Relaxed structures: I4/mcm Cr5B3(001) on Pm-3m TbMg(100)

1 cell of Cr5B3(001) on 2 of TbMg(100), with [010] along [011]; the film is strained by −0.9% and −0.9% in the plane and +0.7% along its normal. The learned potential PET-MAD placed the film on the substrate, for up to three pairs of terminations. DFT then relaxed up to 6 Å on each side of the interface, with the rest of the substrate held and the rest of the film rigid, and the same atoms of each slab alone.

The interface (18 B, 30 Cr, 8 Mg and 8 Tb atoms), relaxed in r2SCAN+rVV10:
64
Lattice="3.7885 3.7885 0 -3.7885 3.7885 0 0 0 43.2" pbc="T T F"
Mg 1.894 1.894 7.36
Mg 1.894 5.682 7.36
Tb -0.002 3.788 9.314
Tb 3.786 3.788 9.314
Mg -1.893 1.894 11.23
Mg -1.893 5.682 11.23
Tb 0 0 13.111
Tb 0 3.788 13.111
Mg -1.894 1.894 15.005
Mg 1.894 1.894 15.005
Tb -0.001 3.787 16.895
Tb 3.787 3.787 16.895
Mg 1.892 1.892 18.748
Mg 1.893 5.68 18.748
Tb -0.002 3.785 20.793
Tb 3.785 3.785 20.793
B 1.89 1.889 22.125
B 1.89 5.677 22.125
Cr -0.004 2.373 23.14
Cr -2.383 3.783 23.14
Cr 2.374 3.783 23.14
Cr -0.004 5.193 23.14
B -0.004 0.863 24.518
B -0.873 3.783 24.518
B 0.864 3.783 24.518
B -0.004 6.703 24.518
Cr -1.899 5.678 24.554
Cr 1.89 5.677 24.554
Cr -0.004 2.494 26
Cr -2.504 3.783 26
Cr 2.495 3.783 26
Cr -0.004 5.072 26
B -1.899 5.677 27.016
B 1.89 5.678 27.015
Cr -0.004 1.292 28.045
Cr -1.302 3.783 28.046
Cr 1.294 3.784 28.045
Cr -0.005 6.273 28.045
Cr 1.889 1.889 29.495
B -0.004 2.887 29.494
B -2.897 3.784 29.495
B 2.889 3.783 29.495
B -0.005 4.679 29.494
Cr 1.89 5.678 29.495
Cr -0.005 1.292 30.944
Cr -1.301 3.784 30.944
Cr 1.294 3.783 30.944
Cr -0.004 6.274 30.944
B -1.898 5.677 31.955
B 1.89 5.677 31.955
Cr -0.005 2.48 32.977
Cr -2.489 3.783 32.978
Cr 2.48 3.782 32.979
Cr -0.004 5.087 32.977
B -0.003 0.878 34.446
B -0.886 3.783 34.446
B 0.878 3.783 34.45
B -0.003 6.689 34.448
Cr -1.896 5.679 34.535
Cr 1.89 5.677 34.535
Cr -0.007 2.478 35.817
Cr -2.49 3.787 35.817
Cr 2.482 3.784 35.818
Cr -0.008 5.085 35.818

The strained slab of I4/mcm Cr5B3(001) alone (18 B and 30 Cr atoms), relaxed in r2SCAN+rVV10:
48
Lattice="3.7885 3.7885 0 -3.7885 3.7885 0 0 0 26.88" pbc="T T F"
B 1.888 1.887 6.739
B 1.888 5.676 6.739
Cr -0.007 2.421 7.408
Cr -2.435 3.781 7.408
Cr 2.422 3.781 7.408
Cr -0.007 5.142 7.408
B -0.007 0.873 8.8
B -0.887 3.781 8.8
B 0.874 3.781 8.8
B -0.007 6.689 8.8
Cr 1.888 1.887 8.915
Cr 1.888 5.675 8.915
Cr -0.007 2.502 10.3
Cr -2.515 3.781 10.3
Cr 2.502 3.781 10.3
Cr -0.007 5.061 10.3
B -1.901 5.675 11.323
B 1.888 5.676 11.323
Cr -0.006 1.29 12.344
Cr -1.304 3.781 12.345
Cr 1.291 3.782 12.344
Cr -0.007 6.271 12.344
Cr 1.887 1.887 13.794
B -0.006 2.885 13.793
B -2.9 3.782 13.794
B 2.887 3.781 13.794
B -0.007 4.677 13.794
Cr 1.888 5.676 13.794
Cr -0.007 1.29 15.243
Cr -1.303 3.782 15.243
Cr 1.292 3.781 15.243
Cr -0.006 6.272 15.243
B -1.9 5.676 16.254
B 1.888 5.675 16.254
Cr -0.007 2.478 17.276
Cr -2.491 3.782 17.277
Cr 2.478 3.78 17.278
Cr -0.006 5.085 17.276
B -0.005 0.876 18.745
B -0.888 3.781 18.745
B 0.875 3.781 18.748
B -0.005 6.687 18.747
Cr -1.898 5.677 18.834
Cr 1.888 5.675 18.834
Cr -0.009 2.476 20.116
Cr -2.492 3.785 20.116
Cr 2.48 3.783 20.117
Cr -0.01 5.083 20.116

The interface (18 B, 30 Cr, 8 Mg and 8 Tb atoms), relaxed in r2SCAN+rVV10:
64
Lattice="3.7885 3.7885 0 -3.7885 3.7885 0 0 0 43.2" pbc="T T F"
Mg 1.894 1.894 6.958
Mg 1.894 5.682 6.958
Tb -0.002 3.788 8.911
Tb 3.786 3.788 8.911
Mg -1.893 1.894 10.827
Mg -1.893 5.682 10.827
Tb 0 0 12.708
Tb 0 3.788 12.708
Mg -1.894 1.894 14.602
Mg 1.894 1.894 14.602
Tb 0 0 16.503
Tb 0 3.788 16.502
Mg -1.893 5.683 18.337
Mg -1.894 1.894 18.367
Tb 0 0.001 20.384
Tb 0.001 3.788 20.384
B 1.891 5.684 21.714
Cr -0.009 2.405 22.792
Cr -2.405 3.786 22.792
Cr 2.4 3.796 22.792
Cr 0.001 5.177 22.792
Cr 1.891 5.685 24.081
B 0 0.872 24.166
Cr 1.891 1.897 24.24
B -0.873 3.794 24.166
B 0.867 3.788 24.166
B -0.006 6.709 24.166
Cr -0.008 2.499 25.65
Cr -2.5 3.786 25.65
Cr 2.494 3.796 25.65
Cr 0.002 5.082 25.65
B -1.897 1.897 26.668
B 1.891 1.896 26.66
Cr -0.003 1.3 27.693
Cr -1.301 3.79 27.694
Cr 1.295 3.791 27.693
Cr -0.003 6.281 27.693
Cr -1.897 1.897 29.143
Cr 1.891 1.897 29.143
B -0.002 2.895 29.142
B -2.896 3.792 29.143
B 2.891 3.79 29.143
B -0.003 4.686 29.143
Cr -0.004 1.3 30.592
Cr -1.299 3.791 30.592
Cr 1.296 3.791 30.592
Cr -0.003 6.281 30.592
B 1.892 1.897 31.6
B 1.891 5.685 31.618
Cr 0.004 2.491 32.631
Cr -2.493 3.8 32.631
Cr 2.485 3.783 32.632
Cr -0.01 5.09 32.63
Cr 1.891 5.685 34.036
B -0.001 0.884 34.106
B -0.886 3.792 34.107
B 0.878 3.789 34.107
B -0.005 6.696 34.107
Cr 1.892 1.897 34.152
Cr -0.037 2.464 35.487
Cr -2.469 3.755 35.489
Cr 2.46 3.828 35.487
Cr 0.029 5.114 35.488
B 1.89 5.686 36.205

The strained slab of I4/mcm Cr5B3(001) alone (18 B and 30 Cr atoms), relaxed in r2SCAN+rVV10:
48
Lattice="3.7885 3.7885 0 -3.7885 3.7885 0 0 0 28" pbc="T T F"
B -1.897 1.897 6.902
Cr -0.032 2.445 7.659
Cr -2.445 3.761 7.659
Cr 2.44 3.822 7.659
Cr 0.028 5.138 7.659
B -0.001 0.882 9.015
Cr 1.892 1.897 9.029
B -0.881 3.793 9.014
B 0.876 3.79 9.014
B -0.004 6.701 9.015
Cr -1.896 1.897 9.067
Cr 0.008 2.505 10.509
Cr -2.505 3.802 10.509
Cr 2.5 3.781 10.509
Cr -0.013 5.078 10.509
B -1.897 1.897 11.507
B 1.892 1.897 11.535
Cr -0.002 1.301 12.55
Cr 1.296 3.792 12.55
Cr -1.3 3.791 12.551
Cr -0.003 6.282 12.55
Cr -1.896 1.898 14
Cr 1.892 1.897 14
B -0.001 2.895 13.999
B -2.895 3.793 14
B 2.892 3.791 13.999
B -0.002 4.687 13.999
Cr -0.003 1.301 15.449
Cr -1.299 3.792 15.449
Cr 1.297 3.792 15.449
Cr -0.002 6.282 15.449
B -1.896 1.897 16.475
B 1.893 1.898 16.456
Cr 0.005 2.492 17.488
Cr -2.492 3.801 17.488
Cr 2.486 3.784 17.489
Cr -0.009 5.091 17.487
Cr -1.897 1.897 18.892
B 0 0.885 18.963
Cr 1.892 1.898 19.009
B -0.885 3.793 18.964
B 0.879 3.79 18.964
B -0.004 6.697 18.964
Cr -0.036 2.464 20.343
Cr -2.468 3.756 20.345
Cr 2.461 3.829 20.344
Cr 0.03 5.115 20.345
B -1.898 1.898 21.062

The interface (18 B, 30 Cr, 8 Mg and 8 Tb atoms), relaxed in r2SCAN+rVV10:
64
Lattice="3.7885 3.7885 0 -3.7885 3.7885 0 0 0 43.2" pbc="T T F"
Mg 1.894 1.894 7.099
Mg 1.894 5.682 7.099
Tb -0.002 3.788 9.052
Tb 3.786 3.788 9.052
Mg -1.893 1.894 10.968
Mg -1.893 5.682 10.968
Tb 0 0 12.849
Tb 0 3.788 12.849
Mg -1.894 1.894 14.743
Mg 1.894 1.894 14.743
Tb -3.782 3.782 16.632
Tb 0.007 3.783 16.632
Mg -1.881 1.883 18.516
Mg -1.882 5.669 18.516
Tb 0.023 3.769 20.551
Tb 0.019 7.554 20.552
Cr -0.611 1.865 22.66
Cr 1.923 3.113 22.659
Cr -1.865 4.4 22.66
Cr 0.675 5.653 22.659
Cr 0.032 3.759 23.949
Cr 0.03 7.545 23.948
B 1.022 1.863 24.045
B -1.863 2.766 24.045
B 1.926 4.75 24.045
B -0.961 5.651 24.044
Cr -0.559 1.863 25.504
Cr 1.925 3.166 25.503
Cr -1.863 4.348 25.504
Cr 0.622 5.652 25.503
B -3.757 3.757 26.511
B 0.032 3.756 26.512
Cr 0.629 1.861 27.549
Cr -1.861 3.159 27.547
Cr 1.927 4.351 27.548
Cr -0.563 5.65 27.547
B -0.966 1.862 28.998
B 1.927 2.757 28.997
Cr -3.755 3.756 28.997
Cr 0.033 3.755 28.997
B -1.86 4.753 28.997
B 1.032 5.649 28.997
Cr 0.631 1.862 30.447
Cr -1.862 3.159 30.447
Cr 1.928 4.352 30.446
Cr -0.562 5.65 30.447
B -3.756 3.756 31.472
B 0.033 3.756 31.473
Cr -0.566 1.862 32.494
Cr 1.928 3.158 32.493
Cr -1.862 4.354 32.495
Cr 0.631 5.65 32.494
Cr -3.756 3.757 33.861
Cr 0.032 3.756 33.861
B 1.048 1.862 33.994
B -1.862 2.741 33.994
B 1.926 4.769 33.994
B -0.982 5.65 33.994
Cr -0.507 1.861 35.421
Cr 1.927 3.217 35.423
Cr -1.861 4.295 35.422
Cr 0.571 5.651 35.421
B -3.756 3.756 36.03
B 0.033 3.756 36.03

The strained slab of I4/mcm Cr5B3(001) alone (18 B and 30 Cr atoms), relaxed in r2SCAN+rVV10:
48
Lattice="3.7885 3.7885 0 -3.7885 3.7885 0 0 0 26.88" pbc="T T F"
Cr -0.421 1.751 6.777
Cr 2.038 3.08 6.778
Cr -1.75 4.21 6.778
Cr 0.709 5.539 6.777
B 1.158 1.751 8.123
B -1.75 2.631 8.123
Cr -3.645 3.645 8.054
Cr 0.144 3.645 8.054
B 2.038 4.659 8.123
B -0.87 5.539 8.123
Cr -0.45 1.751 9.593
Cr 2.038 3.051 9.593
Cr -1.75 4.239 9.593
Cr 0.738 5.539 9.593
B -3.645 3.645 10.603
B 0.144 3.645 10.603
Cr 0.74 1.751 11.637
Cr -1.75 3.049 11.636
Cr 2.038 4.241 11.636
Cr -0.452 5.54 11.636
B -0.855 1.752 13.086
B 2.038 2.646 13.085
Cr -3.644 3.646 13.085
Cr 0.143 3.645 13.085
B -1.75 4.643 13.085
B 1.143 5.539 13.085
Cr 0.742 1.751 14.535
Cr -1.751 3.048 14.535
Cr 2.038 4.242 14.534
Cr -0.452 5.539 14.535
B -3.646 3.645 15.56
B 0.144 3.645 15.561
Cr -0.455 1.752 16.582
Cr 2.038 3.047 16.581
Cr -1.751 4.243 16.583
Cr 0.741 5.54 16.582
Cr -3.645 3.646 17.949
Cr 0.143 3.646 17.949
B 1.159 1.751 18.082
B -1.751 2.631 18.082
B 2.037 4.659 18.082
B -0.871 5.54 18.082
Cr -0.397 1.751 19.509
Cr 2.038 3.107 19.511
Cr -1.75 4.185 19.51
Cr 0.682 5.54 19.509
B -3.645 3.645 20.118
B 0.144 3.645 20.118
